Orthorhombic Rb2VPAs from first principles

The formula and the starting structure were drawn at random, so another structure may well be more stable.

Method
VASP relaxed the cell in PBEsol, with PBE PAW potentials (P, V_sv, As, Rb_sv), a 500 eV cutoff, Gaussian smearing of 0.1 eV.

Computing times, on virtual CPUs of a shared server
Method | k-points | One run
PBEsol (VASP) | 10×10×10 | 2.9 min on 12 CPUs
r2SCAN (VASP) | 10×10×10 | 14 min on 12 CPUs
One run is the wall time to compute the 5-atom cell from scratch, at fixed geometry with those k-points, plus any analysis of its bands, orbitals and charges, which differs between methods.

A machine-learned potential finds that this structure, once disturbed, distorts and gains at least 33 meV per atom. The density of states is a broadened average over interpolated bands, and can be 20% or more from the value at the Fermi level itself. The formation energy's elemental references include orthorhombic P. Bulk Rb2VPAs was computed with parallel spins. At its relaxed geometry under PBEsol, one antiparallel start ends about 190 meV per magnetic atom higher, and no other order was tried.

Structure
The crystal is orthorhombic (Immm). Its primitive cell in fractional coordinates:
a, b, c = 6.817, 6.817, 6.817 Å; α, β, γ = 139.46°, 138.02°, 59.78°
P 0.5 0.5 0
V 0.5 0 0.5
As 0 0 0
Rb 0.8068 0.3068 0.5
Rb 0.1932 0.6932 0.5

Properties
Property | PBEsol
Formation energy (eV/atom) | −0.107
Spin moment per atom (μB) | 0.41
Volume per atom (Å³) | 27.27
Density of states at E_F (states/eV per atom) | 0.41

It has no band gap in PBEsol. The machine-learned potential PET-OMat-S has no result, as its relaxation didn't settle in 90 steps.